Relaxed structures from a DFT study of these cases:
- tricarbonyl(trimethylenemethane)ruthenium adsorbed on a full inhibitor layer of acetylacetone (enol) (bound by Hacac + OH* → C5H7O2* + H2O; 2.0 per nm²) on amorphous TiO2 with 4.1 OH per nm²
- the reaction O-H* + Ru(tmm)(CO)3 → O-Ru(CO)3(tmm·H)* (Ru(tmm)(CO)3 = tricarbonyl(trimethylenemethane)ruthenium) at a full inhibitor layer of acetylacetone (enol) (bound by Hacac + OH* → C5H7O2* + H2O; 2.0 per nm²) on amorphous TiO2 with 4.1 OH per nm²
- the reaction [C5H7O2]* + Ru(tmm)(CO)3 → [C5H7O2]Ru(tmm)(CO)2* + CO (Ru(tmm)(CO)3 = tricarbonyl(trimethylenemethane)ruthenium) at a full inhibitor layer of acetylacetone (enol) (bound by Hacac + OH* → C5H7O2* + H2O; 2.0 per nm²) on amorphous TiO2 with 4.1 OH per nm²
- the reaction Ru(tmm)(CO)3 → Ru(tmm)(CO)2* + CO (Ru(tmm)(CO)3 = tricarbonyl(trimethylenemethane)ruthenium) at a full inhibitor layer of acetylacetone (enol) (bound by Hacac + OH* → C5H7O2* + H2O; 2.0 per nm²) on amorphous TiO2 with 4.1 OH per nm²
- tricarbonyl(trimethylenemethane)ruthenium adsorbed on a full inhibitor layer of acetylacetone (enol) (bound by Hacac + OH* → C5H7O2* + H2O; 2.0 per nm²), less one molecule per cell, on amorphous TiO2 with 4.1 OH per nm²
- the reaction O-H* + Ru(tmm)(CO)3 → O-Ru(CO)3(tmm·H)* (Ru(tmm)(CO)3 = tricarbonyl(trimethylenemethane)ruthenium) at a full inhibitor layer of acetylacetone (enol) (bound by Hacac + OH* → C5H7O2* + H2O; 2.0 per nm²), less one molecule per cell, on amorphous TiO2 with 4.1 OH per nm²
- the reaction Ru(tmm)(CO)3 → Ru(tmm)(CO)2* + CO (Ru(tmm)(CO)3 = tricarbonyl(trimethylenemethane)ruthenium) at a full inhibitor layer of acetylacetone (enol) (bound by Hacac + OH* → C5H7O2* + H2O; 2.0 per nm²), less one molecule per cell, on amorphous TiO2 with 4.1 OH per nm²
- the reaction [C5H7O2]* + Ru(tmm)(CO)3 → [C5H7O2]Ru(tmm)(CO)2* + CO (Ru(tmm)(CO)3 = tricarbonyl(trimethylenemethane)ruthenium) at a full inhibitor layer of acetylacetone (enol) (bound by Hacac + OH* → C5H7O2* + H2O; 2.0 per nm²), less one molecule per cell, on amorphous TiO2 with 4.1 OH per nm²

They can include metastable forms and reference structures, such as a clean host or a free molecule. Learned potentials proposed many of the starting structures, and made any amorphous part.

A slab (C17H24O80RuTi36), relaxed in r2SCAN+rVV10 with the first 47 atoms held:
158
Lattice="13 0 0 -6.5 11.2583 0 0 0 30" pbc="T T F"
O 7.145 3.862 6
O -3.152 5.491 6.403
O 4.19 3.112 6.476
O 3.922 0.177 6.751
Ti 8.773 4.061 6.781
O -2.293 8.465 6.923
O 9.6 2.466 7.042
Ti 5.65 3.967 7.07
Ti -2.344 6.75 7.475
Ti 3.905 1.723 7.724
O 5.365 5.664 7.66
Ti -2.189 10.043 7.885
O -0.652 6.258 7.987
Ti 9.406 1.253 8.396
O 8.118 4.448 8.43
O 4.618 8.38 8.356
O 4.009 11.092 8.418
O 5.609 2.754 8.466
O 7.615 0.843 8.588
O 2.293 1.978 8.579
O -0.467 9.516 8.633
O -3.709 9.711 8.83
Ti 5.281 6.845 9.042
O 4.681 0.531 9.054
O -3.212 6.684 9.059
O 7.301 7.459 9.077
O 1.489 4.777 9.332
O 6.505 10.214 9.357
Ti 4.756 9.804 9.48
Ti 6.247 1.338 9.596
Ti 8.244 5.801 9.605
Ti 0.101 5.889 9.558
Ti -5.105 9.102 9.731
O 9.809 2.031 9.945
O 3.756 6.204 9.909
Ti 1.299 1.832 10.098
Ti 0.307 9.35 10.187
O 2.165 9.78 10.227
O -0.526 1.768 10.281
O 6.402 5.481 10.282
O 0.693 7.411 10.531
Ti 2.87 4.807 10.566
O -1.097 5.112 10.661
O 4.293 3.589 10.766
O 5.373 8.192 10.752
O -0.17 11.157 10.923
O 1.778 0.325 10.963
O 6.775 2.552 11.111
Ti 10.988 1.436 11.196
O 8.894 5.022 11.15
O -1.404 8.989 11.228
O 1.804 3.085 11.343
O 4.383 10.744 11.265
Ti 5.809 4.25 11.443
O -4.398 8.799 11.442
Ti -2.459 4.957 11.828
Ti 2.674 10.118 11.942
O 1.944 5.522 12.1
O 8.778 0.719 12.182
O 10.692 3.062 12.159
O 4.658 5.578 12.313
Ti 1.506 7.303 12.303
O 3.113 8.142 12.334
Ti -2.816 8.596 12.322
Ti 5.072 7.496 12.361
O 0.93 9.341 12.402
O -2.482 6.771 12.498
Ti -0.734 10.398 12.64
Ti 2.17 0.102 12.734
Ti 7.465 1.818 12.716
O -2.677 10.635 12.741
O 6.788 6.98 12.974
O 11.932 1.207 13.096
Ti 1.877 3.414 13.214
O 6.286 3.916 13.348
O 5.509 9.062 13.315
O 6.306 0.685 13.526
O 2.2 1.67 13.587
O -5.549 10.387 13.679
O -2.198 4.779 13.782
O -1.186 9.015 13.842
Ti -1.458 3.037 13.884
O 0.544 6.886 13.918
Ti 5.46 10.822 13.886
O 0.268 3.678 13.97
H 0.321 5.949 14.043
Ti 7.29 8.372 13.989
O 3.518 10.499 14.02
O -3.811 8.19 14.057
O 8.343 2.606 14.183
O 3.225 4.089 14.238
Ti 4.748 5.038 14.154
Ti -2.965 6.466 14.397
O 4.42 6.835 14.465
O 8.51 5.62 14.97
H 7.128 0.374 15.128
Ti 7.424 4.217 15.051
O 1.348 9.039 15.203
Ti -0.368 8.222 15.303
O 10.763 2.468 15.388
O -1.706 6.914 15.538
O 6.575 8.135 15.617
Ti 2.715 10.059 15.597
O 7.903 0.382 15.723
O 5.85 4.894 15.657
O 5.775 11.076 15.681
Ti 9.052 1.957 15.876
H 6.213 10.322 16.109
Ti 4.897 7.429 16.175
O 3.904 8.888 16.444
O -1.08 9.685 16.395
H 10.967 0.306 16.532
O 8.075 3.29 16.55
H 2.521 3.523 16.747
O 10.001 0.358 16.767
O 3.508 6.078 16.78
O 0.319 7.519 17.092
H 5.65 0.973 17.323
H 1.457 4.74 17.427
C -4.087 8.078 17.5
H 4.104 0.194 17.644
C 2.382 4.189 17.605
C 3.537 5.135 17.638
O -4.19 9.193 17.641
C -0.746 10.131 17.553
C 5.16 0.193 17.915
O 5.729 6.923 17.879
C 0.547 8.137 18.173
O -1.67 3.87 18.404
C 0.093 9.445 18.425
C 10.813 2.843 18.458
H 2.307 3.59 18.51
C 4.592 4.97 18.543
H 5.706 10.54 18.55
C 5.646 5.873 18.617
Ru 10.052 1.149 18.805
H 2.347 7.267 18.86
H 5.288 0.433 18.967
H 7.664 5.422 18.989
C 8.303 1.769 19.103
H 3.494 9.58 19.082
C 12 0.088 19.246
H 4.583 4.125 19.217
C 1.321 7.394 19.217
H 0.894 6.398 19.34
H 0.314 9.895 19.382
H -0.176 0.751 19.477
O 7.281 2.168 19.46
C 6.773 5.674 19.573
C 3.341 10.391 19.787
H 6.985 6.608 20.096
H 1.338 7.915 20.171
C 4.46 11.17 20.2
H 6.579 4.872 20.28
H 2.495 10.305 20.457
C 10.595 1.122 20.899
H 11.382 1.817 21.17
H 9.754 1.087 21.582

A slab (C16H24O79RuTi36), relaxed in r2SCAN+rVV10 with the first 47 atoms held:
156
Lattice="13 0 0 -6.5 11.2583 0 0 0 30" pbc="T T F"
O 7.145 3.862 6
O -3.152 5.491 6.403
O 4.19 3.112 6.476
O 3.922 0.177 6.751
Ti 8.773 4.061 6.781
O -2.293 8.465 6.923
O 9.6 2.466 7.042
Ti 5.65 3.967 7.07
Ti -2.344 6.75 7.475
Ti 3.905 1.723 7.724
O 5.365 5.664 7.66
Ti -2.189 10.043 7.885
O -0.652 6.258 7.987
Ti 9.406 1.253 8.396
O 8.118 4.448 8.43
O 4.618 8.38 8.356
O 4.009 11.092 8.418
O 5.609 2.754 8.466
O 7.615 0.843 8.588
O 2.293 1.978 8.579
O -0.467 9.516 8.633
O -3.709 9.711 8.83
Ti 5.281 6.845 9.042
O 4.681 0.531 9.054
O -3.212 6.684 9.059
O 7.301 7.459 9.077
O 1.489 4.777 9.332
O 6.505 10.214 9.357
Ti 4.756 9.804 9.48
Ti 6.247 1.338 9.596
Ti 8.244 5.801 9.605
Ti 0.101 5.889 9.558
Ti -5.105 9.102 9.731
O 9.809 2.031 9.945
O 3.756 6.204 9.909
Ti 1.299 1.832 10.098
Ti 0.307 9.35 10.187
O 2.165 9.78 10.227
O -0.526 1.768 10.281
O 6.402 5.481 10.282
O 0.693 7.411 10.531
Ti 2.87 4.807 10.566
O -1.097 5.112 10.661
O 4.293 3.589 10.766
O 5.373 8.192 10.752
O -0.17 11.157 10.923
O 1.778 0.325 10.963
O 6.774 2.553 11.111
Ti 10.987 1.436 11.197
O 8.893 5.023 11.151
O -1.403 8.991 11.23
O 1.803 3.085 11.343
O 4.383 10.744 11.267
Ti 5.809 4.251 11.442
O -4.396 8.797 11.438
Ti -2.459 4.957 11.828
Ti 2.673 10.118 11.943
O 1.943 5.522 12.099
O 8.777 0.719 12.181
O 10.691 3.061 12.159
O 4.659 5.578 12.312
Ti 1.505 7.303 12.303
O 3.113 8.142 12.333
Ti -2.819 8.594 12.321
Ti 5.073 7.496 12.363
O 0.93 9.341 12.402
O -2.479 6.771 12.497
Ti -0.737 10.397 12.639
Ti 2.167 0.1 12.735
Ti 7.463 1.818 12.716
O -2.679 10.633 12.743
O 6.788 6.981 12.982
O 11.929 1.208 13.1
Ti 1.872 3.412 13.214
O 6.288 3.919 13.348
O 5.505 9.059 13.323
O 6.303 0.685 13.523
O 2.192 1.669 13.588
O -5.552 10.384 13.678
O -2.207 4.777 13.783
O -1.186 9.015 13.844
Ti -1.463 3.037 13.887
O 0.538 6.883 13.915
Ti 5.457 10.82 13.886
O 0.262 3.68 13.97
H 0.317 5.944 14.038
Ti 7.286 8.37 14.005
O 3.512 10.498 14.015
O -3.814 8.19 14.051
O 8.339 2.605 14.186
O 3.223 4.086 14.234
Ti 4.746 5.036 14.153
Ti -2.97 6.468 14.396
O 4.421 6.833 14.462
O 8.507 5.626 14.985
H 7.117 0.367 15.141
Ti 7.422 4.22 15.054
O 1.349 9.029 15.202
Ti -0.368 8.22 15.301
O 10.758 2.469 15.393
O -1.717 6.916 15.541
O 6.568 8.132 15.631
Ti 2.712 10.056 15.593
O 7.896 0.376 15.728
O 5.845 4.889 15.659
O 5.768 11.063 15.683
Ti 9.045 1.955 15.876
H 6.173 10.287 16.106
Ti 4.887 7.425 16.176
O 3.902 8.891 16.444
O -1.068 9.684 16.397
H 10.963 0.308 16.535
O 8.075 3.292 16.552
H 2.426 3.539 16.718
O 3.463 6.086 16.746
O 9.996 0.357 16.763
O 0.312 7.496 17.087
H 1.374 4.798 17.341
H 5.594 0.925 17.393
C 2.279 4.228 17.557
C 3.455 5.146 17.606
C -0.806 10.079 17.591
H 4.043 0.143 17.671
O 5.681 6.886 17.882
C 5.095 0.136 17.963
C 0.453 8.062 18.209
C 10.807 2.774 18.525
H 2.162 3.65 18.472
O -1.655 3.791 18.505
C 4.491 4.959 18.53
C -0.037 9.351 18.49
C 5.563 5.838 18.619
H 5.596 10.431 18.592
Ru 9.996 1.093 18.819
H 5.2 0.356 19.022
H 7.557 5.309 19.018
H 2.203 7.138 18.973
H 3.345 9.519 19.03
C 8.255 1.749 19.084
H 4.452 4.115 19.204
H 0.707 6.29 19.344
C 1.161 7.28 19.271
C 5.391 11.226 19.301
O 7.235 2.163 19.429
H 0.115 9.758 19.478
H -0.273 0.595 19.581
C 6.674 5.613 19.588
C 3.189 10.319 19.746
H 6.92 6.548 20.094
H 1.131 7.775 20.239
C 4.313 11.056 20.217
H 6.441 4.833 20.309
H 2.315 10.248 20.38
C 10.461 1.002 20.932
H 11.258 1.666 21.246
H 9.595 0.978 21.583

A slab (C10H18O77Ti36), relaxed in r2SCAN+rVV10 with the first 47 atoms held:
141
Lattice="13 0 0 -6.5 11.2583 0 0 0 27.5" pbc="T T F"
O 7.145 3.862 6
O -3.152 5.491 6.403
O 4.19 3.112 6.476
O 3.922 0.177 6.751
Ti 8.773 4.061 6.781
O -2.293 8.465 6.923
O 9.6 2.466 7.042
Ti 5.65 3.967 7.069
Ti -2.344 6.75 7.476
Ti 3.905 1.723 7.724
O 5.365 5.664 7.66
Ti -2.189 10.043 7.885
O -0.652 6.258 7.987
Ti 9.406 1.253 8.396
O 8.118 4.448 8.43
O 4.618 8.38 8.356
O 4.009 11.092 8.418
O 5.609 2.754 8.466
O 7.615 0.843 8.588
O 2.293 1.978 8.579
O -0.467 9.516 8.633
O -3.709 9.711 8.83
Ti 5.281 6.845 9.042
O 4.681 0.531 9.054
O -3.212 6.684 9.059
O 7.301 7.459 9.077
O 1.489 4.777 9.332
O 6.505 10.214 9.357
Ti 4.756 9.804 9.48
Ti 6.247 1.338 9.596
Ti 8.244 5.801 9.605
Ti 0.101 5.889 9.558
Ti -5.105 9.102 9.731
O 9.809 2.031 9.945
O 3.756 6.204 9.909
Ti 1.299 1.832 10.098
Ti 0.307 9.35 10.187
O 2.165 9.78 10.227
O -0.526 1.768 10.281
O 6.402 5.481 10.282
O 0.693 7.411 10.531
Ti 2.87 4.807 10.566
O -1.097 5.112 10.661
O 4.293 3.589 10.766
O 5.373 8.192 10.752
O -0.17 11.157 10.923
O 1.778 0.325 10.963
O 6.779 2.567 11.093
Ti 10.989 1.433 11.198
O 8.902 5.032 11.154
O -1.406 8.992 11.244
O 1.802 3.084 11.345
O 4.38 10.743 11.259
Ti 5.802 4.261 11.444
O -4.4 8.783 11.44
Ti -2.453 4.956 11.836
Ti 2.679 10.111 11.945
O 1.943 5.523 12.099
O 8.777 0.71 12.175
O 10.705 3.061 12.16
O 4.657 5.588 12.311
Ti 1.505 7.304 12.305
O 3.115 8.14 12.336
Ti -2.832 8.587 12.33
Ti 5.08 7.507 12.371
O 0.927 9.34 12.4
O -2.462 6.769 12.516
Ti -0.747 10.385 12.636
Ti 2.16 0.097 12.741
Ti 7.459 1.813 12.677
O -2.693 10.614 12.752
O 6.793 6.985 12.991
O 11.933 1.2 13.109
Ti 1.879 3.409 13.214
O 6.283 3.936 13.348
O 5.514 9.065 13.335
O 6.266 0.709 13.484
O 2.206 1.668 13.591
O -5.544 10.384 13.701
O -2.191 4.774 13.793
Ti -1.452 3.024 13.889
O 0.534 6.879 13.915
O -1.173 9.033 13.878
Ti 5.449 10.824 13.933
O 0.274 3.671 13.983
H 0.303 5.943 14.031
Ti 7.289 8.372 14.019
O 3.516 10.493 14.022
O 8.348 2.638 14.113
O -3.81 8.176 14.061
O 3.234 4.086 14.228
Ti 4.753 5.041 14.152
Ti -2.948 6.461 14.415
O 4.431 6.838 14.459
H 7.118 0.372 14.927
Ti 7.428 4.211 15.046
O 8.529 5.604 15.007
O 1.37 9.013 15.183
Ti -0.339 8.221 15.314
O 10.762 2.446 15.387
O 7.866 0.375 15.559
O -1.699 6.921 15.565
O 6.574 8.116 15.646
Ti 2.712 10.073 15.613
O 5.86 4.883 15.661
O 5.737 11.045 15.72
Ti 9.028 1.915 15.779
H 6.13 10.267 16.149
Ti 4.888 7.423 16.175
O 3.904 8.881 16.447
O 8.082 3.214 16.53
O -0.95 9.71 16.454
H 2.42 3.525 16.625
O 3.459 6.055 16.703
O 9.811 0.387 16.82
H 10.785 0.381 16.818
H 5.408 0.92 16.935
O 0.413 7.511 17.109
H 1.359 4.765 17.266
C -0.328 10.254 17.432
C 2.263 4.192 17.479
C 3.434 5.116 17.559
C 5.706 0.362 17.823
O 5.645 6.867 17.902
C 0.906 8.221 18.032
C 0.676 9.608 18.151
H 6.474 0.91 18.366
H 2.14 3.593 18.379
H 4.825 0.263 18.465
C 4.445 4.933 18.512
C 5.507 5.82 18.632
H 2.803 7.632 18.748
H 1.138 10.136 18.973
H 7.501 5.336 19.101
H 1.508 6.488 19.123
C 1.759 7.544 19.061
H 4.384 4.094 19.189
C 6.587 5.602 19.64
H 1.659 8.015 20.038
H 6.788 6.53 20.176
H 6.344 4.806 20.34

A slab (C17H24O80RuTi36), relaxed in r2SCAN+rVV10 with the first 47 atoms held:
158
Lattice="13 0 0 -6.5 11.2583 0 0 0 30" pbc="T T F"
O 7.145 3.862 6
O -3.152 5.491 6.403
O 4.19 3.112 6.476
O 3.922 0.177 6.751
Ti 8.773 4.061 6.781
O -2.293 8.465 6.923
O 9.6 2.466 7.042
Ti 5.65 3.967 7.07
Ti -2.344 6.75 7.475
Ti 3.905 1.723 7.724
O 5.365 5.664 7.66
Ti -2.189 10.043 7.885
O -0.652 6.258 7.987
Ti 9.406 1.253 8.396
O 8.118 4.448 8.43
O 4.618 8.38 8.356
O 4.009 11.092 8.418
O 5.609 2.754 8.466
O 7.615 0.843 8.588
O 2.293 1.978 8.579
O -0.467 9.516 8.633
O -3.709 9.711 8.83
Ti 5.281 6.845 9.042
O 4.681 0.531 9.054
O -3.212 6.684 9.059
O 7.301 7.459 9.077
O 1.489 4.777 9.332
O 6.505 10.214 9.357
Ti 4.756 9.804 9.48
Ti 6.247 1.338 9.596
Ti 8.244 5.801 9.605
Ti 0.101 5.889 9.558
Ti -5.105 9.102 9.731
O 9.809 2.031 9.945
O 3.756 6.204 9.909
Ti 1.299 1.832 10.098
Ti 0.307 9.35 10.187
O 2.165 9.78 10.227
O -0.526 1.768 10.281
O 6.402 5.481 10.282
O 0.693 7.411 10.531
Ti 2.87 4.807 10.566
O -1.097 5.112 10.661
O 4.293 3.589 10.766
O 5.373 8.192 10.752
O -0.17 11.157 10.923
O 1.778 0.325 10.963
O 6.772 2.566 11.096
Ti 10.99 1.427 11.194
O 8.892 5.024 11.151
O -1.406 8.993 11.242
O 1.802 3.085 11.344
O 4.386 10.733 11.263
Ti 5.802 4.262 11.444
O -4.403 8.789 11.44
Ti -2.458 4.947 11.824
Ti 2.679 10.109 11.944
O 1.945 5.52 12.1
O 8.777 0.705 12.166
O 10.69 3.054 12.155
O 4.657 5.594 12.321
Ti 1.509 7.303 12.307
O 3.121 8.137 12.346
Ti -2.835 8.585 12.326
Ti 5.086 7.514 12.374
O 0.936 9.338 12.409
O -2.475 6.766 12.495
Ti -0.751 10.377 12.641
Ti 2.157 0.091 12.742
Ti 7.451 1.795 12.674
O -2.698 10.611 12.754
O 6.796 6.981 12.993
O 11.934 1.203 13.08
Ti 1.88 3.411 13.215
O 6.277 3.933 13.35
O 5.512 9.044 13.378
O 6.265 0.695 13.49
O 2.21 1.666 13.581
O -5.551 10.38 13.712
O -2.182 4.771 13.772
Ti -1.455 3.019 13.88
O 0.548 6.892 13.919
O -1.169 9.023 13.866
Ti 5.457 10.835 13.919
O 0.276 3.661 13.98
H 0.301 5.96 14.032
Ti 7.287 8.356 14.041
O 3.517 10.512 14.019
O 8.328 2.614 14.119
O -3.812 8.172 14.057
O 3.225 4.096 14.248
Ti 4.753 5.032 14.154
Ti -2.951 6.45 14.392
O 4.434 6.821 14.511
H 7.089 0.338 15.005
Ti 7.421 4.199 15.04
O 8.529 5.581 14.998
Ti -0.342 8.24 15.33
O 1.38 8.986 15.278
O 10.735 2.469 15.371
O -1.697 6.901 15.524
O 7.853 0.353 15.614
Ti 2.739 10.073 15.612
O 5.851 4.867 15.671
O 6.624 8.023 15.675
O 5.765 11.224 15.659
Ti 9.016 1.903 15.781
Ti 4.919 7.42 16.2
H 6.45 10.796 16.192
O 3.998 8.93 16.372
O -1.052 9.736 16.379
O 8.065 3.201 16.532
H 2.081 3.767 16.632
O 9.846 0.382 16.791
H 10.822 0.393 16.758
O 3.356 6.248 16.813
O 0.201 7.517 17.163
H 5.681 0.985 17.265
H 1.168 5.116 17.296
C 2.004 4.445 17.489
H 4.097 0.295 17.6
C 3.275 5.226 17.557
O -3.551 8.332 17.571
C -0.814 10.15 17.57
C 5.152 0.253 17.88
O 5.704 6.697 17.948
O -5.718 10.472 17.944
C -3.697 7.287 17.965
C 0.3 8.089 18.288
H 1.834 3.85 18.385
H 7.171 4.221 18.38
C 4.347 4.798 18.357
C 5.529 5.505 18.466
C -0.134 9.405 18.523
C 6.708 9.621 18.48
H 5.273 0.512 18.93
H 4.268 3.851 18.874
C 6.713 4.888 19.12
H 1.887 6.963 19.141
C 4.092 9.002 19.274
O 3.06 9.514 19.277
H 7.451 5.639 19.379
C 0.874 7.273 19.406
H 0.275 6.368 19.525
H 0.012 9.827 19.506
Ru 5.841 8.378 19.572
H 6.439 4.287 19.987
H 0.904 7.824 20.342
H 8.019 6.857 20.799
C 7.666 7.878 20.841
H -4.567 8.642 20.805
H 6.76 10.313 21.335
H 5.657 6.156 21.393
C 6.013 9.529 21.375
C 5.404 7.208 21.453
C 6.456 8.167 21.535
H 5.061 9.819 21.803
H 4.451 7.442 21.912

A slab (C16H24O79RuTi36), relaxed in r2SCAN+rVV10 with the first 47 atoms held:
156
Lattice="13 0 0 -6.5 11.2583 0 0 0 30" pbc="T T F"
O 7.145 3.862 6
O -3.152 5.491 6.403
O 4.19 3.112 6.476
O 3.922 0.177 6.751
Ti 8.773 4.061 6.781
O -2.293 8.465 6.923
O 9.6 2.466 7.042
Ti 5.65 3.967 7.07
Ti -2.344 6.75 7.475
Ti 3.905 1.723 7.724
O 5.365 5.664 7.66
Ti -2.189 10.043 7.885
O -0.652 6.258 7.987
Ti 9.406 1.253 8.396
O 8.118 4.448 8.43
O 4.618 8.38 8.356
O 4.009 11.092 8.418
O 5.609 2.754 8.466
O 7.615 0.843 8.588
O 2.293 1.978 8.579
O -0.467 9.516 8.633
O -3.709 9.711 8.83
Ti 5.281 6.845 9.042
O 4.681 0.531 9.054
O -3.212 6.684 9.059
O 7.301 7.459 9.077
O 1.489 4.777 9.332
O 6.505 10.214 9.357
Ti 4.756 9.804 9.48
Ti 6.247 1.338 9.596
Ti 8.244 5.801 9.605
Ti 0.101 5.889 9.558
Ti -5.105 9.102 9.731
O 9.809 2.031 9.945
O 3.756 6.204 9.909
Ti 1.299 1.832 10.098
Ti 0.307 9.35 10.187
O 2.165 9.78 10.227
O -0.526 1.768 10.281
O 6.402 5.481 10.282
O 0.693 7.411 10.531
Ti 2.87 4.807 10.566
O -1.097 5.112 10.661
O 4.293 3.589 10.766
O 5.373 8.192 10.752
O -0.17 11.157 10.923
O 1.778 0.325 10.963
O 6.777 2.567 11.092
Ti 10.99 1.429 11.196
O 8.896 5.032 11.153
O -1.405 8.993 11.246
O 1.803 3.084 11.345
O 4.386 10.735 11.262
Ti 5.803 4.261 11.442
O -4.404 8.786 11.441
Ti -2.455 4.954 11.83
Ti 2.681 10.105 11.942
O 1.944 5.52 12.101
O 8.782 0.702 12.172
O 10.693 3.059 12.157
O 4.654 5.591 12.315
Ti 1.505 7.303 12.307
O 3.118 8.138 12.343
Ti -2.837 8.585 12.329
Ti 5.085 7.512 12.372
O 0.933 9.338 12.407
O -2.466 6.769 12.506
Ti -0.75 10.376 12.642
Ti 2.157 0.093 12.742
Ti 7.455 1.796 12.669
O -2.699 10.61 12.755
O 6.796 6.974 12.984
O 11.936 1.206 13.079
Ti 1.883 3.412 13.214
O 6.276 3.932 13.346
O 5.521 9.045 13.364
O 6.265 0.699 13.486
O 2.212 1.667 13.584
O -5.549 10.384 13.717
O -2.169 4.779 13.779
Ti -1.45 3.022 13.879
O 0.54 6.889 13.918
O -1.168 9.033 13.882
Ti 5.459 10.835 13.918
O 0.281 3.662 13.982
H 0.295 5.955 14.029
Ti 7.287 8.351 14.028
O 3.534 10.503 14.028
O 8.336 2.623 14.106
Ti 4.753 5.035 14.148
O -3.809 8.171 14.058
O 3.23 4.092 14.245
Ti -2.943 6.456 14.408
O 4.425 6.827 14.491
H 7.111 0.345 14.956
Ti 7.424 4.201 15.031
O 8.539 5.576 14.992
O 1.376 9 15.242
Ti -0.339 8.233 15.335
O 10.741 2.472 15.371
O 7.867 0.357 15.576
O -1.698 6.913 15.553
O 6.613 8 15.65
Ti 2.738 10.066 15.617
O 5.859 4.885 15.659
O 5.768 11.207 15.667
Ti 9.023 1.904 15.769
H 6.559 10.871 16.114
Ti 4.917 7.406 16.187
O 3.962 8.891 16.403
O -1.003 9.717 16.437
O 8.06 3.195 16.521
H 2.195 3.658 16.637
O 9.84 0.382 16.787
H 10.816 0.382 16.782
O 3.413 6.165 16.788
O 0.323 7.514 17.144
H 5.88 1.044 17.168
H 1.258 4.988 17.302
O -5.157 10.255 17.421
C 2.111 4.337 17.492
C 3.362 5.151 17.549
C -0.517 10.217 17.514
H 4.383 0.33 17.758
C 5.469 0.317 17.873
O 5.741 6.713 17.945
C 0.702 8.188 18.148
C 7.242 9.512 18.075
C 0.398 9.552 18.323
H 1.962 3.744 18.392
H 7.217 4.196 18.434
C 4.444 4.772 18.354
C 5.603 5.521 18.461
H 5.749 0.609 18.883
H 4.4 3.826 18.876
H 2.494 7.316 18.853
C 6.796 4.932 19.127
C 1.472 7.464 19.208
H 0.757 10.046 19.214
H 7.546 5.694 19.307
C 4.669 9.262 19.263
H 1.032 6.479 19.37
Ru 6.378 8.477 19.371
O 3.694 9.863 19.386
H 6.539 4.413 20.05
H 1.51 8.021 20.141
H -3.873 8.553 20.227
C 8.303 7.884 20.443
H 8.553 6.833 20.472
H -5.275 10.438 20.798
C 6.913 9.752 21.008
C 7.233 8.367 21.249
H 6.218 6.456 21.415
C 6.085 7.532 21.399
H 6.063 10.186 21.522
H 5.236 7.913 21.953
